Relaxed structures from a DFT study of these cases:
- Ni (Fm-3m)
- pseudomorphic Ni on fcc Co(110)

They can include metastable forms and reference structures, such as a clean host or a free molecule. Learned potentials proposed many of the starting structures, and made any amorphous part.

Whole layers (Co11Ni, net moment 21.1 μB), relaxed in r2SCAN+rVV10 with the first 3 atoms held:
12
Lattice="2.4772 0 0 0 3.5033 0 0 0 34.4" pbc="T T F"
Co 0 0 2
Co 1.239 1.752 3.239
Co 0 0 4.477
Co 1.239 1.752 5.709
Co 0 0 6.949
Co 1.239 1.752 8.189
Co 0 0 9.422
Co 1.239 1.752 10.657
Co 0 0 11.903
Co 1.239 1.752 13.131
Co 0 0 14.395
Ni 1.239 1.752 15.495

Whole layers (Co11Ni, net moment 18.9 μB), relaxed in PBEsol with the first 3 atoms held:
12
Lattice="2.4512 0 0 0 3.4666 0 0 0 34.0395" pbc="T T F"
Co 0 0 1.979
Co 1.226 1.733 3.205
Co 0 0 4.43
Co 1.226 1.733 5.655
Co 0 0 6.888
Co 1.226 1.733 8.116
Co 0 0 9.337
Co 1.226 1.733 10.565
Co 0 0 11.796
Co 1.226 1.733 13.02
Co 0 0 14.249
Ni 1.226 1.733 15.384

Whole layers (Co11Ni, net moment 19 μB), relaxed in rev-vdW-DF2 with the first 3 atoms held:
12
Lattice="2.473 0 0 0 3.4973 0 0 0 34.3412" pbc="T T F"
Co 0 0 1.997
Co 1.236 1.749 3.233
Co 0 0 4.47
Co 1.236 1.749 5.707
Co 0 0 6.95
Co 1.236 1.749 8.19
Co 0 0 9.422
Co 1.236 1.749 10.661
Co 0 0 11.904
Co 1.236 1.749 13.14
Co 0 0 14.378
Ni 1.236 1.749 15.532

Whole layers (Co11Ni, net moment 19.7 μB), relaxed in RPBE with the first 3 atoms held:
12
Lattice="2.5149 0 0 0 3.5566 0 0 0 34.9232" pbc="T T F"
Co 0 0 2.03
Co 1.257 1.778 3.288
Co 0 0 4.545
Co 1.257 1.778 5.802
Co 0 0 7.066
Co 1.257 1.778 8.328
Co 0 0 9.579
Co 1.257 1.779 10.839
Co 0 0 12.103
Co 1.257 1.779 13.36
Co 0 0 14.617
Ni 1.257 1.779 15.782

Whole layers (Co11Ni2, net moment 19.4 μB), relaxed in PBEsol with the first 3 atoms held:
13
Lattice="2.4512 0 0 0 3.4666 0 0 0 34.0395" pbc="T T F"
Co 0 0 1.979
Co 1.226 1.733 3.205
Co 0 0 4.43
Co 1.226 1.732 5.656
Co 0.002 3.464 6.885
Co 1.228 1.73 8.109
Co 0.003 3.462 9.336
Co 1.229 1.728 10.564
Co 0.004 3.461 11.782
Co 1.23 1.727 13.006
Co 0.004 3.46 14.233
Ni 1.23 1.726 15.468
Ni 0.005 3.459 16.593

Whole layers (Co11Ni2, net moment 19.5 μB), relaxed in rev-vdW-DF2 with the first 3 atoms held:
13
Lattice="2.473 0 0 0 3.4973 0 0 0 34.3412" pbc="T T F"
Co 0 0 1.997
Co 1.236 1.749 3.233
Co 0 0 4.47
Co 1.236 1.748 5.707
Co 0 0 6.947
Co 1.237 1.748 8.182
Co 0 3.497 9.42
Co 1.237 1.748 10.659
Co 0 3.497 11.888
Co 1.237 1.748 13.123
Co 0 3.497 14.362
Ni 1.237 1.748 15.608
Ni 0.001 3.496 16.752

Whole layers (Co11Ni2, net moment 20.3 μB), relaxed in RPBE with the first 3 atoms held:
13
Lattice="2.5149 0 0 0 3.5566 0 0 0 34.9232" pbc="T T F"
Co 0 0 2.03
Co 1.257 1.778 3.288
Co 0 0 4.545
Co 1.257 1.778 5.8
Co 0 0 7.063
Co 1.258 1.778 8.319
Co 0 0 9.578
Co 1.257 1.778 10.836
Co 0 0 12.086
Co 1.257 1.778 13.345
Co 2.514 0 14.606
Ni 1.257 1.778 15.869
Ni 2.514 3.556 17.023

Whole layers (Co11Ni2, net moment 22.1 μB), relaxed in r2SCAN+rVV10 with the first 3 atoms held:
13
Lattice="2.4772 0 0 0 3.5033 0 0 0 34.4" pbc="T T F"
Co 0 0 2
Co 1.239 1.752 3.239
Co 0 0 4.477
Co 1.239 1.752 5.711
Co 0 0 6.954
Co 1.239 1.752 8.193
Co 0 0 9.43
Co 1.239 1.752 10.671
Co 0 0 11.906
Co 1.239 1.752 13.149
Co 0 0 14.353
Ni 1.239 1.752 15.645
Ni 0 0 16.743

Whole layers (Co11Ni2, net moment 22 μB), relaxed in r2SCAN+rVV10 with the first 3 atoms held:
13
Lattice="2.4772 0 0 0 3.5033 0 0 0 34.4" pbc="T T F"
Co 0 0 2
Co 1.239 1.752 3.239
Co 0 0 4.477
Co 1.239 1.752 5.711
Co 0 0 6.955
Co 1.239 1.752 8.191
Co 0 0.001 9.435
Co 1.239 1.752 10.666
Co 0 0.001 11.92
Co 1.239 1.753 13.119
Co 0 0.001 14.443
Ni 1.239 1.753 15.512
Ni 1.239 0.001 16.887

Whole layers (Co11Ni2, net moment 22.1 μB), relaxed in r2SCAN+rVV10 with the first 3 atoms held:
13
Lattice="2.4772 0 0 0 3.5033 0 0 0 34.4" pbc="T T F"
Co 0 0 2
Co 1.239 1.752 3.239
Co 0 0 4.477
Co 1.239 1.752 5.712
Co 0 0 6.952
Co 1.239 1.752 8.192
Co 0 0 9.427
Co 1.239 1.752 10.678
Co 0 0 11.89
Co 1.239 1.752 13.169
Co 0 0 14.303
Ni 0 1.752 15.782
Ni 1.239 0 16.652

Whole layers (Co11Ni2, net moment 22.2 μB), relaxed in r2SCAN+rVV10 with the first 3 atoms held:
13
Lattice="2.4772 0 0 0 3.5033 0 0 0 34.4" pbc="T T F"
Co 0 0 2
Co 1.239 1.752 3.239
Co 0 0 4.477
Co 1.239 1.752 5.711
Co 0 0 6.951
Co 1.239 1.752 8.192
Co 0 0 9.422
Co 1.239 1.752 10.677
Co 0 0 11.882
Co 1.239 1.752 13.184
Co 0 0 14.288
Ni 0 1.752 15.694
Ni 0 0 17.119

Whole layers (Co11Ni3, net moment 22.5 μB), relaxed in r2SCAN+rVV10 with the first 3 atoms held:
14
Lattice="2.4772 0 0 0 3.5033 0 0 0 34.4" pbc="T T F"
Co 0 0 2
Co 1.239 1.752 3.239
Co 0 0 4.477
Co 1.239 1.751 5.71
Co 0 3.502 6.95
Co 1.239 1.75 8.189
Co 0 3.502 9.421
Co 1.239 1.75 10.666
Co 0 3.501 11.897
Co 1.239 1.749 13.127
Co 0 3.5 14.359
Ni 1.238 1.748 15.591
Ni 0 3.5 16.839
Ni 1.238 1.748 17.931

Whole layers (Co11Ni3, net moment 20.1 μB), relaxed in PBEsol with the first 3 atoms held:
14
Lattice="2.4512 0 0 0 3.4666 0 0 0 34.0395" pbc="T T F"
Co 0 0 1.979
Co 1.226 1.733 3.205
Co 0 0 4.43
Co 1.226 1.734 5.657
Co 0 0 6.889
Co 1.226 1.734 8.116
Co 0 0.001 9.336
Co 1.226 1.734 10.57
Co 0 0.001 11.796
Co 1.226 1.734 13.022
Co 0 0.001 14.223
Ni 1.226 1.734 15.454
Ni 0 0.001 16.724
Ni 1.226 1.734 17.823

Whole layers (Co11Ni3, net moment 20.3 μB), relaxed in rev-vdW-DF2 with the first 3 atoms held:
14
Lattice="2.473 0 0 0 3.4973 0 0 0 34.3412" pbc="T T F"
Co 0 0 1.997
Co 1.236 1.749 3.233
Co 0 0 4.47
Co 1.236 1.749 5.708
Co 0 0 6.951
Co 1.236 1.748 8.189
Co 2.473 0 9.42
Co 1.236 1.748 10.666
Co 2.473 0 11.903
Co 1.236 1.748 13.141
Co 2.473 0 14.351
Ni 1.236 1.748 15.596
Ni 2.473 0 16.878
Ni 1.236 1.748 17.996

Whole layers (Co11Ni3, net moment 21 μB), relaxed in RPBE with the first 3 atoms held:
14
Lattice="2.5149 0 0 0 3.5566 0 0 0 34.9232" pbc="T T F"
Co 0 0 2.03
Co 1.257 1.778 3.288
Co 0 0 4.545
Co 1.258 1.778 5.801
Co 0.001 0 7.065
Co 1.259 1.778 8.323
Co 0.001 0 9.573
Co 1.259 1.778 10.839
Co 0.002 3.556 12.095
Co 1.259 1.778 13.352
Co 0.002 3.556 14.581
Ni 1.26 1.778 15.85
Ni 0.002 3.556 17.147
Ni 1.26 1.778 18.275

Whole layers (Co11Ni3, net moment 22.7 μB), relaxed in r2SCAN+rVV10 with the first 3 atoms held:
14
Lattice="2.4772 0 0 0 3.5033 0 0 0 34.4" pbc="T T F"
Co 0 0 2
Co 1.239 1.752 3.239
Co 0 0 4.477
Co 1.239 1.752 5.71
Co 0 0 6.951
Co 1.239 1.751 8.191
Co 0 3.503 9.424
Co 1.239 1.751 10.666
Co 0 3.503 11.9
Co 1.239 1.751 13.136
Co 0 3.503 14.359
Ni 1.239 1.751 15.564
Ni 0 3.503 16.86
Ni 1.239 1.751 17.956

Whole layers (Co11Ni3, net moment 22.6 μB), relaxed in r2SCAN+rVV10 with the first 3 atoms held:
14
Lattice="2.4772 0 0 0 3.5033 0 0 0 34.4" pbc="T T F"
Co 0 0 2
Co 1.239 1.752 3.239
Co 0 0 4.477
Co 1.239 1.752 5.71
Co 0 0 6.95
Co 1.239 1.752 8.191
Co 0 0 9.42
Co 1.239 1.752 10.668
Co 0 0 11.894
Co 1.239 1.752 13.151
Co 0 0 14.328
Ni 1.239 1.752 15.639
Ni 0 0 16.72
Ni 0 1.752 18.084

Whole layers (Co11Ni3, net moment 22.8 μB), relaxed in r2SCAN+rVV10 with the first 3 atoms held:
14
Lattice="2.4772 0 0 0 3.5033 0 0 0 34.4" pbc="T T F"
Co 0 0 2
Co 1.239 1.752 3.239
Co 0 0 4.477
Co 1.239 1.752 5.71
Co 0 0 6.952
Co 1.239 1.752 8.191
Co 0 0 9.427
Co 1.239 1.752 10.665
Co 0 0 11.912
Co 1.239 1.752 13.127
Co 0 0 14.396
Ni 1.239 1.752 15.516
Ni 1.239 0 16.991
Ni 0 1.752 17.881

Whole layers (Co11Ni3, net moment 23 μB), relaxed in r2SCAN+rVV10 with the first 3 atoms held:
14
Lattice="2.4772 0 0 0 3.5033 0 0 0 34.4" pbc="T T F"
Co 0 0 2
Co 1.239 1.752 3.239
Co 0 0 4.477
Co 1.239 1.752 5.71
Co 0 0 6.955
Co 1.239 1.752 8.192
Co 0 0 9.431
Co 1.239 1.752 10.664
Co 0 0.001 11.919
Co 1.239 1.752 13.127
Co 0 0.001 14.414
Ni 1.239 1.752 15.51
Ni 1.239 0.001 16.93
Ni 1.239 1.752 18.32

Whole layers (Co11Ni3, net moment 22.6 μB), relaxed in r2SCAN+rVV10 with the first 3 atoms held:
14
Lattice="2.4772 0 0 0 3.5033 0 0 0 34.4" pbc="T T F"
Co 0 0 2
Co 1.239 1.752 3.239
Co 0 0 4.477
Co 1.239 1.752 5.71
Co 0 0 6.947
Co 1.239 1.751 8.19
Co 0 0 9.417
Co 1.239 1.751 10.671
Co 0 3.503 11.878
Co 1.239 1.751 13.174
Co 0 3.503 14.275
Ni 0 1.751 15.667
Ni 1.239 3.503 16.781
Ni 0 1.751 17.951

Whole layers (Co11Ni3, net moment 22.6 μB), relaxed in r2SCAN+rVV10 with the first 3 atoms held:
14
Lattice="2.4772 0 0 0 3.5033 0 0 0 34.4" pbc="T T F"
Co 0 0 2
Co 1.239 1.752 3.239
Co 0 0 4.477
Co 1.239 1.752 5.71
Co 0 0 6.948
Co 1.239 1.752 8.191
Co 0 0 9.417
Co 1.239 1.752 10.673
Co 0 0 11.879
Co 1.239 1.752 13.178
Co 0 0 14.269
Ni 0 1.752 15.722
Ni 1.239 0 16.585
Ni 1.239 1.752 17.993

Whole layers (Co11Ni3, net moment 22.7 μB), relaxed in r2SCAN+rVV10 with the first 3 atoms held:
14
Lattice="2.4772 0 0 0 3.5033 0 0 0 34.4" pbc="T T F"
Co 0 0 2
Co 1.239 1.752 3.239
Co 0 0 4.477
Co 1.239 1.752 5.711
Co 0 0 6.949
Co 1.239 1.752 8.192
Co 0 0 9.418
Co 1.239 1.751 10.676
Co 0 0 11.879
Co 1.239 1.751 13.188
Co 0 0 14.27
Ni 0 1.751 15.653
Ni 0 0 17.145
Ni 1.239 1.751 17.988

Whole layers (Co11Ni3, net moment 23 μB), relaxed in r2SCAN+rVV10 with the first 3 atoms held:
14
Lattice="2.4772 0 0 0 3.5033 0 0 0 34.4" pbc="T T F"
Co 0 0 2
Co 1.239 1.752 3.239
Co 0 0 4.477
Co 1.239 1.752 5.711
Co 0 0 6.951
Co 1.239 1.752 8.193
Co 0 0.001 9.425
Co 1.239 1.752 10.678
Co 0 0.001 11.883
Co 1.239 1.752 13.189
Co 0 0.001 14.288
Ni 0 1.753 15.673
Ni 0 0.001 17.137
Ni 0 1.753 18.497

Whole layers (Co11Ni, net moment 21.2 μB), relaxed in r2SCAN+rVV10 with the first 3 atoms held:
12
Lattice="2.4772 0 0 0 3.5033 0 0 0 34.4" pbc="T T F"
Co 0 0 2
Co 1.239 1.752 3.239
Co 0 0 4.477
Co 1.239 1.752 5.708
Co 0 0 6.947
Co 1.239 1.752 8.189
Co 0 0 9.429
Co 1.239 1.752 10.655
Co 0 0 11.902
Co 1.239 1.752 13.115
Ni 0 0 14.416
Co 1.239 1.752 15.472

Whole layers (Co11Ni, net moment 19.1 μB), relaxed in PBEsol with the first 3 atoms held:
12
Lattice="2.4512 0 0 0 3.4666 0 0 0 34.0395" pbc="T T F"
Co 0 0 1.979
Co 1.226 1.733 3.205
Co 0 0 4.43
Co 1.226 1.733 5.653
Co 0 0 6.885
Co 1.226 1.733 8.114
Co 0 0 9.342
Co 1.226 1.733 10.551
Co 0 0 11.792
Co 1.226 1.733 13.003
Ni 0 0 14.295
Co 1.226 1.733 15.344

Whole layers (Co11Ni, net moment 19.1 μB), relaxed in rev-vdW-DF2 with the first 3 atoms held:
12
Lattice="2.473 0 0 0 3.4973 0 0 0 34.3412" pbc="T T F"
Co 0 0 1.997
Co 1.236 1.749 3.233
Co 0 0 4.47
Co 1.236 1.749 5.704
Co 0 0 6.948
Co 1.236 1.749 8.188
Co 0 0 9.428
Co 1.236 1.749 10.647
Co 0 0 11.899
Co 1.236 1.749 13.12
Ni 0 0 14.426
Co 1.236 1.749 15.489

Whole layers (Co11Ni, net moment 19.8 μB), relaxed in RPBE with the first 3 atoms held:
12
Lattice="2.5149 0 0 0 3.5566 0 0 0 34.9232" pbc="T T F"
Co 0 0 2.03
Co 1.257 1.778 3.288
Co 0 0 4.545
Co 1.257 1.778 5.798
Co 0 0 7.061
Co 1.257 1.778 8.322
Co 0 0 9.579
Co 1.257 1.778 10.821
Co 0 0 12.092
Co 1.257 1.778 13.334
Ni 0 0 14.659
Co 1.257 1.778 15.73
